Relaxed structures: amorphous SiO2/HfO2 with an oxide layer of 75% Lu and 25% Y

Each slab has the added oxide between SiO2 below and HfO2 above. Learned potentials melted, quenched and relaxed it. DFT then relaxed only its middle, for up to 12 steps.

A slab (Hf24Lu6O108Si24Y2), relaxed in r2SCAN:
164
Lattice="10.5 0 0 0 10.5 0 0 0 29" pbc="T T F"
O 4.816 9.271 5.319
O 5.303 1.534 5.446
O 2.946 6.941 5.542
O 7.318 10.379 5.53
O 1.127 8.597 5.633
O 5.71 4.229 5.746
Si 5.718 0.02 5.893
O 1.994 0.681 5.963
O 5.503 6.865 6.027
Si 4.252 7.87 6.035
O 0.053 6.23 6.109
O 7.854 5.862 6.245
Si 1.434 7.113 6.228
O 9.991 10.393 6.236
Si 5.011 2.874 6.327
O 3.381 3.003 6.293
O 0.699 2.908 6.403
Si 8.499 0.38 6.542
O 8.59 2.023 6.52
Si 6.28 5.552 6.534
Si 1.025 9.971 6.462
Si 2.096 2.129 6.719
Si 9.253 5.872 7.077
Si 9.8 2.844 7.25
O 5.594 0.103 7.516
O 3.852 8.416 7.502
O 9.397 4.352 7.616
O 1.685 7.072 7.848
O 5.571 2.79 7.872
O 1.512 9.627 7.992
O 8.112 10.235 7.986
O 6.005 5.307 8.135
O 2.183 1.842 8.323
O 9.069 6.907 8.341
Si 2.499 8.381 8.384
O 10.091 1.973 8.586
Si 6.66 10.375 8.698
Si 5.738 3.947 9.011
O 6.351 8.903 9.321
Si 1.028 2.321 9.366
O 1.146 3.933 9.634
O 6.319 0.899 9.941
Si 9.386 6.985 9.942
O 2.84 8.394 9.941
O 7.008 3.719 9.985
O 4.453 3.934 9.991
O 0.319 6.368 10.35
O 8.164 6.013 10.511
O 1.285 1.566 10.749
Si 1.31 5.125 10.739
O 2.859 5.739 10.731
O 8.917 8.316 10.695
Lu 6.794 7.891 10.976
Si 7.249 4.856 11.076
Si 4.218 5.013 11.17
O 5.772 5.751 11.23
O 4.101 10.335 11.157
Si 5.6 0.465 11.355
Si 3.082 9.107 11.377
O 9.626 0.35 11.645
Si 0.659 0.608 11.901
O 1.597 9.694 11.87
O 6.471 9.753 12.02
O 1.046 4.596 12.207
O 5.466 1.748 12.338
O 7.859 4.251 12.397
O 3.451 8.022 12.532
O 4.146 4.532 12.718
Lu 8.488 9.644 12.848
O 7.822 7.514 13.202
O 0.893 1.279 13.349
Hf 4.916 2.986 13.812
Lu 1.272 3.316 13.806
Lu 1.427 8.37 13.757
Si 8.31 3.935 13.926
O 9.619 3.087 14.19
O 10.137 9.45 14.158
O 7.034 2.96 14.335
O 10.261 6.788 14.326
O 3.235 2.236 14.364
Y 4.336 6.536 14.505
Si 8.638 6.894 14.454
O 7.799 0.409 14.56
O 8.16 5.326 14.734
O 2.523 9.779 14.812
O 2.389 6.901 15.034
Y 10.066 0.758 15.229
Si 7.1 1.611 15.328
O 4.9 4.4 15.348
O 5.484 1.666 15.687
O 1.358 4.251 15.684
Hf 3.117 0.738 15.8
O 8.34 7.718 15.827
O 5.083 7.776 16.015
Lu 0.816 6.144 16.096
O 1.357 1.506 16.241
O 8.169 2.103 16.451
Hf 4.97 3.469 17.187
O 9.775 10.166 17.342
O 3.453 9.898 17.48
O 6.702 9.986 17.523
Lu 1.591 3.234 17.56
O 3.367 4.58 17.602
O 6.633 4.696 17.606
Hf 8.411 8.62 17.55
O 3.562 1.994 17.736
Hf 5.095 8.626 17.71
O 10.002 4.236 17.758
Hf 8.169 3.331 18.075
O 1.46 6.444 18.203
O 6.269 2.323 18.43
O 9.521 7.234 18.392
O 6.847 7.623 18.447
O 1.251 1.66 19.028
O 4.508 7.109 18.958
Hf 2.989 0.475 19.13
Hf 10.234 0.367 19.177
Hf 6.817 0.581 19.209
O 8.674 1.787 19.226
Hf 10.269 5.649 19.198
Hf 3.082 5.734 19.18
Hf 6.412 5.876 19.234
O 4.947 10.126 19.636
O 1.452 4.478 19.749
O 4.877 4.603 19.716
O 8.284 4.787 19.67
O 1.433 9.736 19.687
O 8.42 9.742 19.66
O 3.155 0.517 21.329
O 6.651 0.514 21.331
O 10.155 0.513 21.335
O 3.157 5.767 21.337
O 6.652 5.764 21.34
O 10.152 5.763 21.34
O 3.15 3.241 21.532
O 6.651 3.24 21.531
O 10.155 3.236 21.53
O 3.151 8.492 21.535
O 6.653 8.486 21.53
O 10.152 8.488 21.526
Hf 1.402 4.352 21.824
Hf 4.901 4.354 21.825
Hf 8.404 4.353 21.822
Hf 1.401 9.604 21.816
Hf 4.904 9.601 21.817
Hf 8.402 9.602 21.816
Hf 3.152 1.764 22.916
Hf 6.65 1.766 22.915
Hf 10.153 1.767 22.917
Hf 3.152 7.017 22.921
Hf 6.653 7.015 22.921
Hf 10.153 7.019 22.919
O 1.41 0.471 23.289
O 4.904 0.471 23.289
O 8.395 0.474 23.287
O 1.4 2.911 23.349
O 4.898 2.911 23.345
O 8.404 2.913 23.342
O 1.409 5.724 23.293
O 4.903 5.721 23.299
O 8.404 5.723 23.295
O 1.398 8.164 23.343
O 4.904 8.161 23.343
O 8.403 8.165 23.343

A slab (Hf24Lu6O108Si24Y2), relaxed in r2SCAN:
164
Lattice="10.5 0 0 0 10.5 0 0 0 29" pbc="T T F"
O 3.835 1.949 5.197
O 5.42 7.312 5.195
O 4.566 9.791 5.279
O 4.214 4.76 5.443
O 7.179 9.641 5.357
O 2.009 0.063 5.63
O 2.869 7.014 5.734
O 0.617 8.298 5.687
O 9.753 10.49 5.688
Si 3.579 0.453 5.84
O 0.619 5.64 5.822
Si 5.799 8.831 5.761
Si 4.319 6.324 5.939
O 7.817 1.751 6.046
Si 3.627 3.347 6.042
Si 8.202 0.136 6.169
O 2.006 3.444 6.22
Si 0.658 9.84 6.184
O 9.778 3.491 6.33
Si 1.352 7.005 6.283
Si 0.667 4.243 6.653
Si 8.435 2.931 7.03
O 3.978 0.544 7.418
O 4.425 3.103 7.438
O 5.976 8.555 7.354
O 4.625 6.351 7.541
O 7.401 4.099 7.553
O 0.725 9.852 7.793
O 8.092 10.269 7.763
O 1.272 7.04 7.916
Si 4.677 1.736 8.276
O 0.771 4.534 8.251
O 8.822 2.155 8.397
Si 5.634 7.336 8.367
O 6.238 1.427 8.6
Si 7.788 0.97 8.812
O 6.863 6.361 8.817
Si 6.9 4.755 8.972
Si 1.387 5.85 8.997
O 1.59 1.453 9.279
Si 1.089 10.377 9.304
O 2.94 5.727 9.499
O 5.379 4.359 9.557
O 5.054 7.913 9.739
O 4.106 1.571 9.782
O 8.06 4.311 9.985
O 2.074 9.428 10.118
O 0.41 6.124 10.224
Si 3.98 4.774 10.284
O 7.87 0.593 10.356
Si 2.674 1.925 10.412
O 10.364 10.466 10.505
O 2.919 3.556 10.668
Si 9.178 0.821 11.264
O 9.574 2.411 11.342
Si 8.585 3.766 11.414
O 4.557 5.599 11.671
Si 0.234 5.916 11.81
Lu 5.052 7.95 11.758
O 2.228 1.384 11.88
O 9.422 4.998 12.072
O 7.332 3.323 12.243
Y 1.432 9.409 12.174
O 1.463 5.146 12.533
O 0.388 7.381 12.484
O 8.872 0.116 12.689
O 3.124 8.086 12.655
O 6.743 8.802 12.679
O 4.438 3.27 12.851
Lu 2.279 3.222 13.141
Si 4.67 4.831 13.165
Si 7.612 9.834 13.578
Lu 6.348 2.575 13.842
Hf 1.994 6.875 13.966
O 3.378 5.249 14.062
O 6.582 0.45 14.167
O 5.88 5.098 14.176
O 1.085 8.749 14.495
O 8.469 9.223 14.818
O 1.563 2.41 14.94
O 0.708 5.803 15.151
O 4.749 2.208 15.401
O 7.819 2.449 15.405
O 3.366 7.345 15.541
Y 9.936 2.571 15.894
Hf 10.205 9.016 15.873
O 3.15 0.014 16.023
Lu 4.641 5.662 16.012
O 9.312 7.22 16.341
Lu 6.365 1.204 16.409
Hf 3.066 1.97 16.383
Si 10.231 5.895 16.405
O 9.929 0.45 16.531
O 9.241 4.618 16.602
O 3.412 4.096 16.662
Hf 3.274 8.826 16.923
O 1.284 8.922 17.32
O 5.32 8.949 17.465
O 6.296 5.828 17.583
O 0.72 5.862 17.749
O 7.444 10.421 17.738
O 1.349 2.834 17.759
O 6.439 2.907 17.822
Lu 7.551 7.998 17.776
O 9.026 2.217 17.948
Si 9.003 0.35 17.961
O 4.22 1.438 18.137
O 9.437 9.119 18.093
Hf 7.875 4.285 18.189
O 3.669 6.398 18.156
Hf 2.443 4.692 18.269
O 8.509 6.38 18.819
O 3.166 9.322 19.029
Hf 0.871 9.543 19.238
O 9.762 0.531 19.403
Hf 0.128 2.444 19.393
Hf 5.251 2.572 19.39
Hf 5.235 5.96 19.371
Hf 5.073 9.673 19.358
O 3.997 4.221 19.484
O 9.32 4.107 19.57
Hf 10.256 5.978 19.589
O 6.15 7.862 19.747
O 1.248 4.383 19.947
O 6.534 4.382 19.896
O 6.126 0.81 19.977
O 1.515 0.904 19.966
O 0.936 7.686 19.963
O 10.487 2.545 21.587
O 5.233 2.561 21.586
O 10.491 6.048 21.589
O 5.236 6.051 21.586
O 5.235 9.548 21.579
O 10.484 9.554 21.582
O 2.512 2.555 21.786
O 7.761 2.554 21.781
O 7.766 6.049 21.776
O 2.514 6.052 21.782
O 7.758 9.55 21.785
O 2.512 9.553 21.774
Hf 1.396 0.802 22.068
Hf 6.649 0.803 22.068
Hf 1.399 4.303 22.073
Hf 6.645 4.303 22.071
Hf 1.399 7.803 22.066
Hf 6.648 7.798 22.067
Hf 9.233 2.55 23.169
Hf 3.982 2.554 23.172
Hf 9.232 6.048 23.169
Hf 3.984 6.053 23.172
Hf 9.235 9.549 23.167
Hf 3.982 9.552 23.162
O 0.026 0.798 23.541
O 5.275 0.804 23.534
O 0.025 4.298 23.543
O 5.276 4.306 23.546
O 0.026 7.805 23.535
O 5.276 7.803 23.538
O 2.835 0.801 23.593
O 8.086 0.803 23.595
O 2.835 4.306 23.603
O 8.085 4.303 23.597
O 2.835 7.806 23.593
O 8.086 7.795 23.595

A slab (Hf24Lu6O108Si24Y2), relaxed in r2SCAN:
164
Lattice="10.5 0 0 0 10.5 0 0 0 29" pbc="T T F"
O 3.696 0.195 5.192
O 1.957 2.213 5.23
O 0.95 10.071 5.279
O 6.264 9.827 5.393
O 7.103 7.134 5.566
O 8.821 9.131 5.575
Si 2.177 0.62 5.652
O 6.562 4.452 5.66
O 1.336 4.87 5.746
O 9.173 5.46 5.656
O 0.394 7.495 5.907
Si 5.102 0.3 6.049
O 3.919 3.954 6.005
Si 7.304 8.705 6.02
Si 2.313 3.588 6.096
Si 7.601 5.665 6.103
Si 10.387 9.056 6.063
O 5.554 1.892 6.168
Si 0.138 5.901 6.257
Si 5.445 3.518 6.463
O 2.238 0.575 7.261
O 4.855 10.169 7.533
O 2.057 3.175 7.644
O 6.982 8.707 7.634
O 10.259 9.547 7.606
O 7.612 5.646 7.725
O 0.058 5.784 7.871
O 5.776 3.847 8.053
Si 1.889 1.726 8.328
O 4.657 7.613 8.438
Si 5.565 8.991 8.399
O 0.335 1.472 8.725
Si 6.919 4.729 8.857
O 2.256 6.461 8.879
Si 10.296 10.442 8.934
O 7.958 3.459 9.222
Si 0.777 5.946 9.27
O 8.774 0.571 9.374
Si 3.529 7.169 9.556
O 2.683 1.721 9.771
O 6.072 9.43 9.863
Si 8.285 2.041 10.046
O 0.734 4.519 10.024
O 0.593 9.605 10.059
O 6.639 5.601 10.169
O 10.494 7.019 10.197
O 4.124 5.998 10.537
O 3.163 8.419 10.457
O 9.592 2.486 10.941
O 7.038 1.778 11.005
Si 0.08 8.389 11.019
Si 0.132 3.656 11.235
Si 5.552 6.085 11.261
Si 2.629 1.903 11.402
Si 5.943 9.209 11.436
O 9.157 8.944 11.519
O 5.813 7.622 11.76
O 1.387 2.881 11.933
O 4.762 10.171 11.958
O 3.974 2.464 12.054
O 2.125 0.527 12.167
O 9.952 4.684 12.29
O 0.994 8.183 12.353
Lu 3.027 9.117 12.371
O 7.019 9.805 12.505
Lu 5.759 1.564 12.591
O 5.619 5.18 12.582
Si 8.578 9.575 12.894
O 9.038 0.551 13.407
Lu 0.666 1.043 13.737
Si 9.702 4.724 13.875
O 8.809 8.401 13.978
O 3.135 7.667 14.165
O 6.562 2.92 14.338
Hf 6.19 4.892 14.4
O 8.205 5.117 14.415
O 10.329 6.158 14.362
Hf 1.191 7.731 14.396
O 9.991 3.241 14.476
O 4.758 1.036 14.553
O 1.167 9.621 14.761
O 1.92 2.298 14.939
Lu 8.379 1.877 15.297
O 6.511 6.822 15.263
Lu 3.815 2.798 15.41
Hf 8.509 7.091 15.41
O 4.481 4.84 15.516
O 10.244 0.951 15.737
Si 5.432 0.574 15.935
O 7.031 0.341 15.995
Y 4.491 7.376 15.969
O 0.841 4.69 16.355
O 0.793 7.41 16.395
O 4.667 9.702 16.358
Hf 0.678 2.683 16.474
O 8.962 8.653 16.612
O 5.079 1.813 17.018
Lu 0.361 9.77 17.001
Si 0.333 5.988 17.095
O 9.151 2.766 17.192
O 9.174 6.123 17.19
O 2.661 3.151 17.407
O 3.043 6.49 17.364
O 1.066 1.225 17.94
O 5.606 7.957 17.896
O 2.349 9.035 17.917
Y 7.509 9.503 17.873
Hf 3.832 4.791 18.041
O 5.719 5.076 17.96
Hf 4.208 9.645 18.402
O 9.229 0.159 18.583
O 0.682 5.943 18.712
O 6.03 0.123 18.91
Hf 9.245 2.052 19.084
Hf 5.579 1.968 19.229
Hf 2.222 7.371 19.191
Hf 2.229 2.144 19.252
O 3.68 0.789 19.353
Hf 5.938 6.556 19.362
Hf 9.181 6.784 19.378
O 7.398 2.692 19.62
O 7.66 8.138 19.605
O 3.989 3.277 19.666
O 7.691 5.599 19.683
O 3.875 5.913 19.659
O 0.431 3.069 19.757
O 0.401 8.222 19.75
O 3.936 8.394 19.866
O 2.209 1.885 21.404
O 5.713 1.885 21.404
O 9.212 1.885 21.405
O 2.216 7.136 21.404
O 5.718 7.135 21.401
O 9.214 7.134 21.403
O 2.217 4.412 21.605
O 5.719 4.414 21.601
O 9.217 4.413 21.603
O 2.216 9.664 21.599
O 5.715 9.663 21.596
O 9.216 9.663 21.599
Hf 0.466 3.301 21.89
Hf 3.969 3.303 21.889
Hf 7.466 3.3 21.891
Hf 0.466 8.552 21.886
Hf 3.965 8.551 21.884
Hf 7.466 8.551 21.884
Hf 2.215 0.638 22.989
Hf 5.714 0.635 22.988
Hf 9.214 0.637 22.989
Hf 2.217 5.887 22.991
Hf 5.719 5.89 22.989
Hf 9.216 5.887 22.991
O 0.463 1.932 23.363
O 3.963 1.934 23.361
O 7.464 1.934 23.365
O 0.466 4.741 23.418
O 3.97 4.743 23.415
O 7.467 4.744 23.415
O 0.467 7.182 23.359
O 3.969 7.183 23.358
O 7.466 7.186 23.362
O 0.465 9.992 23.411
O 3.966 9.991 23.412
O 7.463 9.992 23.408

A slab (Hf24Lu6O108Si24Y2), relaxed in r2SCAN:
164
Lattice="10.5 0 0 0 10.5 0 0 0 29" pbc="T T F"
O 6.327 1.685 5.243
O 8.274 3.358 5.162
O 5.627 4.313 5.477
O 10.084 5.055 5.571
O 4.597 10.316 5.603
O 1.891 0.118 5.702
Si 6.782 3.162 5.733
O 0.167 2.249 5.876
Si 9.652 3.538 6.018
O 1.067 7.062 6.024
O 9.02 7.674 6.043
O 9.786 10.264 6.003
O 7.184 9.766 6.105
Si 5.993 0.391 6.171
O 3.271 8.268 6.243
O 3.303 5.57 6.318
Si 3.222 9.884 6.323
Si 0.534 0.724 6.405
Si 10.114 6.482 6.381
Si 8.67 9.215 6.534
Si 4.653 4.762 6.743
Si 2.508 6.942 6.735
O 6.888 3.154 7.362
O 4.352 3.371 7.579
O 9.363 3.619 7.601
O 5.704 0.952 7.695
O 5.41 5.811 7.708
O 3.261 10.345 7.875
O 0.81 0.624 8.035
O 9.987 6.098 7.973
Si 5.638 2.513 8.168
O 8.748 9.251 8.155
O 2.224 7.022 8.328
Si 9.175 4.836 8.639
O 6.569 7.898 8.653
Si 2.168 0.381 8.925
O 7.698 5.417 8.903
Si 6.348 6.304 8.908
Si 7.708 8.879 9.347
Si 2.311 7.932 9.688
O 1.861 9.473 9.705
O 5.838 2.216 9.777
O 6.914 10.204 9.781
O 2.722 1.529 9.866
O 3.88 7.733 10.088
O 9.674 4.8 10.168
O 5.916 6.097 10.472
O 8.386 8.014 10.515
O 1.697 3.822 10.635
Si 6.269 0.871 10.692
O 1.413 7.427 10.998
Lu 8.182 6.068 11.127
Si 2.429 2.511 11.165
Si 4.651 6.886 11.216
O 5.038 0.131 11.54
O 7.473 1.295 11.681
Lu 0.945 5.294 11.819
O 3.689 5.735 11.759
O 3.85 3.033 11.851
O 5.291 8.011 12.221
O 1.586 1.683 12.258
Si 1.551 8.297 12.531
O 2.972 9.133 12.466
Si 4.54 9.488 12.591
Si 3.763 4.373 12.772
O 9.442 5.273 12.764
O 0.442 9.354 12.928
O 7.245 6.47 13.024
Si 7.615 1.102 13.307
O 2.251 4.431 13.417
O 1.564 6.968 13.426
Y 0.531 0.814 13.766
O 9.049 1.822 13.76
O 4.933 4.732 13.771
O 7.803 10.056 13.82
O 6.272 1.728 13.889
Si 8.379 5.711 13.907
O 5.071 9.608 14.115
Lu 6.83 8.261 14.157
O 8.962 6.99 14.795
O 7.712 4.65 14.903
Lu 2.086 5.775 15.171
O 3.505 1.271 15.445
O 10.4 4.916 15.464
Lu 5.514 0.807 15.565
Lu 9.015 3.055 15.553
Y 5.444 5.22 15.773
O 0.604 2.126 15.893
O 3.713 7.03 15.926
O 3.426 4.259 16.042
Si 9.824 6.314 16.008
O 6.616 7.27 16.071
O 7.24 2.06 16.234
O 0.657 7.202 16.292
Hf 2.523 2.553 16.459
O 9.033 6.355 17.44
Hf 3.718 7.982 17.594
O 5.533 9.206 17.617
O 5.969 4.147 17.684
O 8.979 3.672 17.826
O 1.44 3.984 17.78
O 1.903 9.16 17.787
O 9.063 1.178 17.865
O 5.322 1.361 18.026
Hf 7.146 7.74 17.96
O 8.988 8.827 17.982
Hf 7.114 2.419 18.144
O 2.124 1.507 18.224
Hf 0.345 7.783 18.243
Hf 0.144 2.396 18.33
O 5.105 6.763 18.427
O 2.36 6.763 18.536
Hf 8.948 5.081 19.308
Hf 5.582 10.369 19.33
Hf 1.879 5.032 19.377
Hf 5.576 5.078 19.385
O 7.353 6.307 19.384
Hf 1.887 10.392 19.391
Hf 8.943 10.363 19.376
O 0.1 6.263 19.528
O 7.268 1.028 19.669
O 0.169 1.015 19.791
O 3.727 4.23 19.819
O 7.129 9.021 19.772
O 3.731 9.469 19.766
O 0.14 3.75 19.917
O 7.239 3.804 19.894
O 0.29 9.056 19.866
O 1.963 5.03 21.529
O 5.464 5.034 21.53
O 8.955 5.035 21.531
O 1.963 10.279 21.524
O 5.464 10.283 21.526
O 8.954 10.283 21.525
O 1.966 2.504 21.72
O 5.468 2.506 21.725
O 8.965 2.507 21.723
O 1.965 7.753 21.722
O 5.465 7.755 21.726
O 8.964 7.756 21.724
Hf 0.216 3.619 22.012
Hf 3.716 3.619 22.011
Hf 7.215 3.624 22.014
Hf 0.216 8.867 22.007
Hf 3.717 8.868 22.009
Hf 7.215 8.873 22.011
Hf 1.966 1.032 23.107
Hf 5.466 1.033 23.111
Hf 8.964 1.034 23.11
Hf 1.966 6.282 23.112
Hf 5.466 6.283 23.115
Hf 8.964 6.285 23.115
O 0.217 2.179 23.536
O 3.715 2.178 23.537
O 7.217 2.181 23.538
O 0.214 4.989 23.483
O 3.715 4.988 23.485
O 7.213 4.99 23.493
O 0.216 7.43 23.537
O 3.715 7.43 23.539
O 7.217 7.432 23.54
O 0.213 10.238 23.477
O 3.715 10.237 23.48
O 7.214 10.239 23.487

A slab (Hf24Lu6O108Si24Y2), relaxed in r2SCAN:
164
Lattice="10.5 0 0 0 10.5 0 0 0 29" pbc="T T F"
O 10.432 10.447 5.121
O 2.629 0.649 5.222
O 0.204 5.222 5.219
O 7.85 9.579 5.245
O 2.8 4.302 5.339
O 0.784 2.546 5.4
O 8.093 5.905 5.41
O 5.471 4.987 5.451
O 6.049 7.687 5.604
O 9.876 7.841 5.573
O 5.212 10.276 5.618
Si 1.084 0.961 5.703
Si 1.238 4.073 5.8
Si 9.383 9.387 5.814
O 4.524 2.376 5.934
Si 6.55 6.152 5.917
Si 9.622 6.257 5.92
Si 4.257 4.004 6.034
Si 6.425 9.243 6.002
Si 4.026 0.804 6.091
O 1.032 0.646 7.291
O 1.184 4.244 7.412
O 9.28 9.691 7.42
O 6.723 6.075 7.512
O 9.85 6.064 7.538
O 3.598 0.367 7.624
O 4.113 4.438 7.591
O 6.734 9.429 7.604
Si 2.177 0.593 8.413
Si 0.467 5.274 8.432
Si 8.024 10.09 8.368
O 7.815 1.216 8.458
O 5.628 2.714 8.738
Si 4.723 4.043 9.011
Si 6.59 6.299 9.085
O 1.297 6.324 9.326
O 2.092 1.873 9.388
O 5.896 7.698 9.411
O 1.843 9.809 9.357
Si 6.965 2.131 9.48
O 10.298 4.218 9.498
O 5.655 5.144 9.692
O 8.043 9.418 9.825
O 7.971 6.23 9.906
O 3.478 3.928 10.006
O 7.911 3.293 10.087
O 3.49 7.275 10.135
O 4.629 9.735 10.309
Si 4.798 8.14 10.48
Si 2.84 2.597 10.645
O 6.517 1.161 10.682
Si 9.349 3.714 10.709
Si 2.066 6.778 10.679
Si 1.271 9.752 10.857
O 10.184 10.067 10.967
O 4.055 1.645 11.126
Si 5.155 0.473 11.204
Si 8.736 9.349 11.287
O 1.444 8.196 11.374
Si 8.313 6.351 11.492
O 9.299 5.062 11.719
O 9.01 7.788 11.674
O 9.942 2.664 11.767
O 1.849 0.212 11.962
O 2.144 2.929 12.013
O 1.944 5.931 12.012
O 5.228 7.867 12.004
O 7.089 6.165 12.517
O 8.143 10.181 12.495
O 5.225 0.154 12.747
Lu 10.317 0.797 13.081
Y 0.736 4.207 13.062
Si 5.686 6.764 13.095
O 4.597 5.562 13.175
Lu 3.099 1.12 13.476
Hf 1.58 7.812 13.578
O 0.135 9.123 13.942
O 0.356 6.265 14.027
O 2.926 9.223 14.026
Lu 6.79 0.768 14.115
O 1.277 1.851 14.333
O 8.917 0.982 14.602
O 5.714 7.42 14.578
O 3.372 3.722 14.707
Si 3.991 5.257 14.673
O 10.008 3.861 14.904
O 2.9 6.437 15.027
O 4.634 1.042 15.052
O 8.287 7.055 15.22
O 6.715 2.533 15.456
Lu 9.102 9.114 15.514
Y 4.469 9.175 15.514
O 6.818 9.735 15.526
O 5.359 5.042 15.61
Hf 9.866 5.792 15.687
Lu 8.755 2.507 16.087
Hf 4.841 2.841 16.106
Lu 1.52 3.03 16.267
Hf 6.667 6.536 16.375
O 0.14 7.533 16.702
O 0.826 5.024 16.843
O 8.344 4.991 16.899
O 3.13 1.791 16.98
O 2.997 8.383 17.036
O 8.521 0.464 17.062
O 3.334 4.716 17.179
Hf 2.197 6.468 17.28
O 5.629 8.02 17.294
O 0.03 2.107 17.436
O 8.226 8.211 17.512
Hf 6.955 9.757 17.613
O 5.218 2.859 18.109
O 5.021 10.345 18.073
O 6.202 5.406 18.208
Hf 9.956 7.871 18.685
Hf 9.492 1.061 18.785
Hf 3.77 1.399 18.789
Hf 7.959 4.717 18.842
Hf 3.954 8.635 18.786
O 10.347 9.763 18.778
O 8.351 2.812 18.925
Hf 4.319 4.675 18.92
O 3.679 6.61 18.883
O 1.175 6.811 19.042
O 2.681 10.19 19.229
O 2.894 3.154 19.291
O 7.634 10.488 19.354
O 8.534 6.548 19.605
O 5.432 8.527 20.467
O 0.268 1.34 20.71
O 5.528 5.089 20.703
O 0.409 4.83 20.835
O 0.323 8.352 20.848
O 2.817 8.419 20.847
O 5.628 1.454 20.904
O 2.894 4.957 20.906
O 2.834 1.301 20.992
Hf 1.994 3.165 21.134
Hf 6.82 10.114 21.14
O 8.089 4.658 21.196
Hf 1.787 6.62 21.152
Hf 1.705 10.116 21.216
Hf 7.03 6.484 21.323
O 8.065 8.51 21.367
O 8.139 1.025 21.792
Hf 6.941 2.963 22.282
Hf 4.304 8.392 22.261
Hf 9.668 4.843 22.38
Hf 4.423 5.093 22.415
Hf 9.726 8.185 22.418
Hf 4.356 1.206 22.514
Hf 9.901 1.506 22.513
O 3.58 3.17 22.584
O 0.664 3.169 22.659
O 0.474 6.595 22.722
O 5.652 6.922 22.697
O 5.599 9.929 22.709
O 8.534 6.535 22.841
O 3.16 6.71 22.75
O 3.049 10.052 22.823
O 0.072 10.08 22.866
O 8.751 3.115 23.222
O 6.112 4.448 23.201
O 5.881 1.896 23.521

A slab (Hf24Lu6O108Si24Y2), relaxed in r2SCAN:
164
Lattice="10.5 0 0 0 10.5 0 0 0 29" pbc="T T F"
O 8.019 7.15 5.242
O 6.321 9.27 5.347
O 5.318 6.712 5.493
O 4.869 4.063 5.634
O 8.17 0.663 5.697
Si 6.573 7.713 5.82
O 5.598 1.404 5.869
O 0.346 6.641 5.889
O 3.066 2.214 6.047
Si 6.651 0.181 6.134
O 2.818 5.676 6.14
Si 4.449 5.534 6.234
O 0.367 1.914 6.285
Si 9.285 6.987 6.28
Si 4.62 2.615 6.367
O 8.524 3.012 6.466
Si 9.27 1.555 6.562
O 1.88 10.378 6.612
Si 1.857 1.486 6.844
Si 1.638 6.504 6.891
O 9.398 8.479 6.933
O 8.886 5.684 7.162
O 2.342 7.92 7.21
O 6.735 7.722 7.439
Si 8.494 4.187 7.579
O 6.513 10.289 7.732
O 4.791 5.529 7.829
Si 1.972 9.331 7.845
O 9.37 0.597 7.885
O 4.869 2.918 7.968
Si 9.541 9.507 8.188
O 7.057 4.287 8.279
O 2.27 1.735 8.432
O 1.124 5.967 8.357
Si 6.81 8.898 8.549
O 9.59 3.572 8.607
Si 5.484 4.293 8.624
O 0.569 9.319 8.682
O 3.149 9.835 8.837
O 8.312 9.031 9.203
O 2.393 4.109 9.435
O 5.703 8.86 9.731
O 5.057 0.95 9.774
Si 1.964 2.588 9.781
Si 1.626 5.478 9.793
Si 4.379 9.976 9.933
O 5.199 3.775 10.172
Si 9.896 3.794 10.2
O 0.461 2.552 10.423
O 0.244 5.14 10.548
O 2.559 6.489 10.619
Si 4.663 2.259 10.676
O 3.05 2.129 10.865
O 8.533 4.052 11.013
O 7.952 6.669 11.38
O 4.125 9.67 11.471
Lu 7.01 8.359 11.887
Si 8.214 5.262 12.119
O 5.221 2.008 12.154
Si 2.616 6.602 12.262
O 1.782 7.989 12.596
O 4.144 6.961 12.745
O 8.017 2.121 12.849
O 6.683 4.92 12.761
O 8.406 9.52 12.766
O 2.018 5.332 12.99
O 9.235 5.22 13.325
Hf 6.297 3.081 13.353
Lu 4.289 9.223 13.48
O 6.092 8.08 13.873
O 0.334 9.754 13.899
Si 1.329 8.486 14.071
Si 9.218 9.709 14.123
Si 8.739 2.137 14.273
Hf 5.217 6.033 14.34
Lu 0.531 5.034 14.498
O 10.148 2.842 14.562
O 4.978 4.007 14.571
O 2.687 9.027 14.79
O 8.885 0.628 14.877
O 0.762 7.293 14.982
O 7.529 2.953 15.084
O 8.837 8.599 15.244
O 5.207 10.379 15.176
O 3.141 1.616 15.519
O 3.7 6.165 15.518
O 6.671 6.07 15.79
Lu 1.067 1.8 15.895
O 1.627 3.798 15.939
Lu 6.762 8.879 16.001
O 9.602 5.651 16.089
Si 4.266 0.711 16.25
Lu 3.662 3.919 16.334
Hf 8.002 4.627 16.275
Hf 9.975 7.608 16.809
Y 2.837 7.901 16.762
O 0.784 9.214 16.948
O 5.204 1.888 16.971
O 5.108 8.031 17.274
O 3.673 10.212 17.364
O 1.168 6.515 17.51
O 7.493 10.338 17.542
O 8.207 2.934 17.633
O 7.991 7.858 17.585
O 4.898 5.102 17.742
O 0.936 1.286 17.94
O 7.868 5.341 18.103
Hf 6.776 1.635 18.158
Hf 6.31 6.643 18.227
O 3.023 3.208 18.672
Hf 0.926 9.863 18.894
O 10.091 8.187 18.977
O 2.398 8.348 19.097
Hf 8.069 9.298 19.273
Y 4.528 9.398 19.293
Hf 1.114 6.633 19.444
Hf 1.435 2.347 19.537
O 6.334 3.08 19.507
Hf 8.468 4.04 19.512
Hf 4.603 4.226 19.491
O 10.071 2.969 19.62
O 6.395 8.197 19.581
O 9.709 0.09 19.823
O 6.394 0.329 19.775
O 2.475 0.544 19.908
O 2.804 5.624 19.928
O 9.86 5.611 19.928
O 6.074 5.637 19.971
O 1.034 4.288 21.545
O 4.53 4.29 21.547
O 8.039 4.292 21.547
O 1.03 9.54 21.54
O 4.54 9.541 21.541
O 8.034 9.542 21.54
O 1.038 1.568 21.728
O 4.533 1.569 21.733
O 8.036 1.568 21.733
O 1.035 6.814 21.738
O 4.535 6.816 21.735
O 8.033 6.817 21.736
Hf 9.786 0.449 22.02
Hf 2.784 0.45 22.019
Hf 6.284 0.451 22.021
Hf 2.784 5.697 22.03
Hf 6.283 5.7 22.027
Hf 9.784 5.698 22.03
Hf 1.037 3.032 23.126
Hf 4.534 3.033 23.128
Hf 8.037 3.033 23.126
Hf 1.034 8.284 23.124
Hf 4.535 8.285 23.124
Hf 8.034 8.288 23.125
O 6.284 1.886 23.549
O 9.788 1.883 23.547
O 2.78 4.324 23.504
O 6.285 4.327 23.498
O 9.789 4.326 23.504
O 2.782 9.574 23.487
O 6.286 9.58 23.496
O 9.783 9.578 23.495
O 2.784 1.88 23.553
O 2.787 7.134 23.556
O 6.283 7.137 23.553
O 9.782 7.136 23.553
